Relaxed surfaces of CsTe4Al4Sb2Li (P1)

Miller indices refer to the conventional cell with roughly a = 8.6 Å, b = 8.6 Å, c = 20.7 Å, alpha = 84.0°, beta = 84.0°, gamma = 90.0°. A slab's termination, or an adsorbate's site, needn't be the most stable one. Unless it was free, the lattice is the bulk crystal's, which may come from another functional.

A (001) slab (32 Al, 8 Cs, 8 Li, 16 Sb and 32 Te atoms), relaxed in r2SCAN+rVV10 with the first 52 atoms held:
96
Lattice="8.6778 0 0 0.0001 8.6795 0 0 0 56.9939" pbc="T T F"
Al 0 4.395 18.299
Al 0 8.622 18.299
Li 4.339 4.395 18.409
Li 4.338 8.617 18.409
Sb 0.002 2.169 19.818
Te 4.342 2.167 19.919
Sb 0.001 6.508 19.93
Te 4.341 6.506 20.014
Al 2.175 2.169 21.445
Al 6.508 2.169 21.447
Al 2.18 6.509 21.519
Al 6.502 6.509 21.521
Sb 2.158 0.02 23.033
Sb 6.523 0.02 23.036
Sb 2.158 4.318 23.034
Sb 6.524 4.318 23.037
Al 0.003 0.012 24.595
Al 4.339 0.012 24.566
Al 0.003 4.326 24.597
Al 4.34 4.325 24.568
Te 4.338 6.51 26.127
Te 0.005 2.167 26.184
Te 4.337 2.167 26.158
Te 0.005 6.51 26.154
Cs 2.176 4.346 28.481
Cs 6.504 4.345 28.463
Cs 2.175 8.674 28.513
Cs 6.504 8.674 28.494
Te 4.36 2.193 30.821
Te 8.66 2.194 30.818
Te 4.36 6.486 30.824
Te 8.66 6.486 30.822
Al 2.17 2.155 32.363
Al 6.511 2.16 32.423
Al 2.17 6.525 32.366
Al 6.511 6.52 32.426
Te 2.171 0.001 33.868
Sb 2.17 4.339 33.937
Te 6.511 0.001 33.951
Sb 6.509 4.339 34.038
Li 0.056 -0.001 35.464
Li 4.288 0 35.463
Al 0.053 4.339 35.563
Al 4.287 4.339 35.562
Te 0.002 2.174 37.079
Te 4.338 2.174 37.078
Te 0.002 6.505 37.079
Te 4.339 6.505 37.078
Al 2.171 2.225 38.59
Al 2.171 6.452 38.59
Li 6.509 2.225 38.7
Li 6.509 6.447 38.701
Cs 4.339 2.168 8.667
Cs 0 6.508 8.653
Te 2.187 4.363 10.617
Te 6.492 4.363 10.617
Te 2.187 8.652 10.618
Te 6.492 8.652 10.618
Al 0.001 0.053 12.132
Al 0 4.284 12.131
Al 4.339 4.363 12.188
Al 4.339 8.653 12.189
Te 0.001 2.168 13.649
Te 4.34 2.169 13.652
Sb 0 6.508 13.657
Sb 4.339 6.508 13.815
Li 2.142 2.169 15.209
Li 6.537 2.168 15.209
Al 2.1 6.508 15.293
Al 6.578 6.508 15.294
Te 2.153 4.362 16.802
Te 6.525 4.361 16.802
Te 2.154 8.655 16.802
Te 6.525 8.655 16.803
Sb 2.171 8.678 40.09
Sb 2.171 4.338 40.202
Te 6.51 8.676 40.212
Te 6.51 4.336 40.307
Al 0.001 0.015 41.706
Al 4.341 8.661 41.706
Al 8.674 4.322 41.78
Al 4.346 4.355 41.78
Sb 4.32 2.148 43.248
Sb 0.021 6.529 43.248
Sb 0.022 2.148 43.307
Sb 4.32 6.529 43.307
Al 2.208 2.153 44.834
Al 6.476 2.153 44.782
Al 2.134 6.523 44.834
Al 6.543 6.524 44.782
Te 6.51 4.339 46.305
Te 6.51 8.678 46.344
Te 2.172 4.338 46.36
Te 2.171 8.678 46.397
Cs 8.652 2.185 48.306
Cs 4.368 6.492 48.307
